Relaxed surfaces of BN (P63mc)

Miller indices refer to the conventional cell with roughly a = 2.5 Å, c = 12.5 Å. A slab's termination, or an adsorbate's site, needn't be the most stable one. Unless it was free, the lattice is the bulk crystal's, which may come from another functional.

A (11-20) slab (48 B and 48 N atoms), relaxed in r2SCAN+rVV10:
96
Lattice="4.4123 0 0 0 12.5341 0 0 0 22.0961" pbc="T T F"
N 1.509 3.618 6.583
N 2.948 5.682 6.581
N 2.903 9.885 6.583
N 1.464 11.949 6.581
N 0.096 1.499 6.653
N 4.316 7.766 6.653
B 0.211 0.088 6.819
B 1.352 2.204 6.797
B 2.781 4.269 6.798
B 4.202 6.355 6.819
B 3.06 8.471 6.797
B 1.631 10.536 6.798
N 2.244 1.555 7.828
B 3.689 2.08 7.819
N 3.689 3.633 7.825
B 0.717 4.179 7.802
N 0.723 5.729 7.831
B 2.174 6.262 7.796
N 2.168 7.822 7.828
B 0.723 8.347 7.819
N 0.724 9.901 7.825
B 3.695 10.446 7.802
N 3.689 11.996 7.831
B 2.238 12.529 7.796
N 1.466 3.653 9.136
B 2.932 4.174 9.147
N 2.926 5.734 9.137
N 2.947 9.92 9.136
B 1.481 10.441 9.147
N 1.486 12.001 9.137
N 0.008 1.566 9.15
B 1.474 2.093 9.151
B 4.396 6.261 9.152
N 4.404 7.833 9.15
B 2.938 8.36 9.151
B 0.017 12.528 9.152
N 2.215 1.565 10.406
B 3.685 2.088 10.41
N 3.676 3.65 10.408
B 0.733 4.171 10.407
N 0.727 5.732 10.409
B 2.197 6.256 10.405
N 2.197 7.833 10.406
B 0.728 8.355 10.41
N 0.736 9.917 10.408
B 3.68 10.438 10.407
N 3.685 11.999 10.409
B 2.215 12.523 10.405
N 0.009 1.565 11.691
B 1.478 2.088 11.686
N 1.47 3.65 11.688
B 2.939 4.171 11.69
N 2.933 5.732 11.687
B 4.404 6.256 11.691
N 4.403 7.833 11.691
B 2.934 8.355 11.686
N 2.942 9.917 11.688
B 1.473 10.438 11.69
N 1.479 11.999 11.687
B 0.009 12.523 11.691
N 2.215 1.566 12.946
B 3.68 2.093 12.945
B 0.725 4.174 12.949
B 2.189 6.261 12.944
N 2.198 7.833 12.946
B 0.732 8.36 12.945
B 3.687 10.441 12.949
B 2.223 12.528 12.944
N 3.672 3.653 12.961
N 0.72 5.734 12.959
N 0.74 9.92 12.961
N 3.692 12.001 12.959
N 0.038 1.555 14.269
B 1.483 2.08 14.278
N 1.482 3.633 14.271
B 2.924 4.179 14.294
N 2.929 5.729 14.265
B 4.38 6.262 14.3
N 4.374 7.822 14.269
B 2.929 8.347 14.278
N 2.93 9.901 14.271
B 1.489 10.446 14.294
N 1.483 11.996 14.265
B 0.032 12.529 14.3
B 2.417 0.088 15.277
B 3.558 2.204 15.299
B 0.575 4.269 15.298
B 1.996 6.355 15.277
B 0.854 8.471 15.299
B 3.838 10.536 15.298
N 2.302 1.499 15.443
N 2.11 7.766 15.443
N 3.715 3.618 15.513
N 0.742 5.682 15.515
N 0.697 9.885 15.513
N 3.67 11.949 15.515

A (21-30) slab (78 B and 78 N atoms), relaxed in r2SCAN+rVV10:
156
Lattice="6.7399 0 0 0 12.5341 0 0 0 24.02" pbc="T T F"
N 6.725 1.504 6.621
B 0.028 0.07 6.767
N 1.404 3.613 6.819
N 1.316 11.942 6.915
B 1.447 10.513 7.007
B 1.175 2.218 7.076
B 5.556 2.259 7.135
N 2.84 5.671 7.091
N 2.761 9.904 7.13
N 5.56 11.828 7.164
B 2.606 4.259 7.303
B 2.902 8.481 7.326
N 4.333 1.502 7.426
B 0.23 4.349 7.412
N 4.162 7.775 7.423
N 0.243 9.734 7.443
B 4.395 0.103 7.544
N 5.686 3.647 7.529
B 4.017 6.344 7.571
B 5.739 10.485 7.669
N 0.396 5.727 7.861
B 1.781 6.217 8.068
N 1.8 7.834 8.111
B 0.454 8.429 8.053
B 1.932 0.02 8.171
N 1.918 1.555 8.219
B 3.358 10.48 8.431
B 3.364 2.084 8.458
N 3.343 3.62 8.462
N 3.372 12.016 8.486
B 4.794 4.142 8.659
N 4.774 5.721 8.723
B 4.775 8.35 8.709
N 4.795 9.937 8.713
B 6.232 6.211 8.942
N 6.216 7.846 8.992
N 6.336 1.485 9.32
B 6.376 0.117 9.446
B 0.958 2.116 9.43
N 0.979 11.99 9.407
N 0.983 3.591 9.469
B 2.344 4.148 9.629
N 2.362 5.727 9.598
B 2.382 8.364 9.638
N 2.39 9.934 9.617
B 1.048 10.545 9.632
B 3.85 0.022 9.94
N 3.848 1.562 9.935
B 3.8 6.238 9.866
N 3.816 7.846 9.868
B 5.299 2.093 10.21
N 5.284 3.64 10.161
B 5.284 10.453 10.186
N 5.292 11.99 10.225
B 6.737 4.149 10.412
N 6.71 5.729 10.419
B 6.718 8.345 10.442
N 6.728 9.92 10.444
B 1.411 6.239 10.674
N 1.416 7.834 10.695
N 1.496 1.548 10.839
B 1.497 0.02 10.862
N 2.908 3.643 11.047
B 2.914 2.088 11.066
B 2.907 10.45 11.068
N 2.914 12.001 11.069
B 4.335 4.163 11.273
N 4.317 5.728 11.261
B 4.312 8.356 11.262
N 4.331 9.92 11.288
B 5.756 6.255 11.517
N 5.75 7.833 11.529
B 5.784 0.005 11.679
N 5.777 1.569 11.668
B 0.493 2.092 11.907
N 0.473 3.649 11.896
B 0.492 10.445 11.928
N 0.498 12 11.92
B 1.915 4.178 12.092
N 1.909 5.733 12.1
B 1.914 8.359 12.113
N 1.934 9.916 12.124
B 3.363 6.272 12.341
N 3.37 7.836 12.352
N 3.397 1.566 12.491
B 3.392 12.522 12.503
N 4.816 3.653 12.732
B 4.812 10.43 12.747
B 4.835 2.089 12.758
N 4.83 11.995 12.759
B 6.24 4.183 12.953
N 6.233 5.734 12.951
B 6.233 8.355 12.954
N 6.239 9.91 12.973
B 0.91 6.287 13.158
N 0.911 7.815 13.181
N 0.992 1.567 13.325
B 0.997 12.506 13.346
B 2.43 2.078 13.578
N 2.419 3.653 13.576
B 2.41 10.416 13.608
N 2.437 11.996 13.601
B 3.863 4.186 13.835
N 3.855 5.723 13.795
B 3.848 8.36 13.81
N 3.863 9.907 13.859
B 5.297 6.289 14.08
N 5.299 7.829 14.085
N 5.331 1.579 14.152
B 5.347 12.506 14.154
B 0.025 2.097 14.382
N 0.017 3.667 14.403
B 1.359 4.278 14.388
B 0.063 10.415 14.391
N 0.045 11.994 14.422
N 1.428 5.723 14.613
B 2.771 6.384 14.574
B 1.449 8.383 14.59
N 1.424 9.858 14.551
N 2.811 7.752 14.7
N 2.932 1.579 15.028
B 2.915 12.478 15.078
B 4.372 2.083 15.311
N 4.352 3.67 15.307
N 4.373 11.988 15.297
B 4.353 10.409 15.361
N 5.775 5.749 15.534
B 5.789 4.213 15.589
B 5.783 8.351 15.562
N 5.804 9.887 15.558
B 0.475 6.287 15.85
N 0.49 7.822 15.801
N 0.607 1.567 15.909
B 1.953 2.162 15.967
B 0.626 12.484 15.952
N 2.011 11.994 16.159
B 5.13 0.077 16.449
B 3.408 4.218 16.351
B 4.752 6.37 16.476
N 3.461 9.914 16.491
N 4.985 1.508 16.597
N 2.165 3.467 16.577
N 4.814 7.769 16.594
B 2.177 10.616 16.608
B 6.245 2.214 16.694
B 6.541 10.526 16.717
N 6.386 3.637 16.89
N 3.587 5.561 16.856
B 1.232 8.485 16.944
B 3.591 8.526 16.885
N 6.307 11.938 16.929
B 0.96 4.246 17.013
N 1.091 5.675 17.105
N 1.003 9.881 17.201
B 2.38 6.337 17.253
N 2.422 7.771 17.399
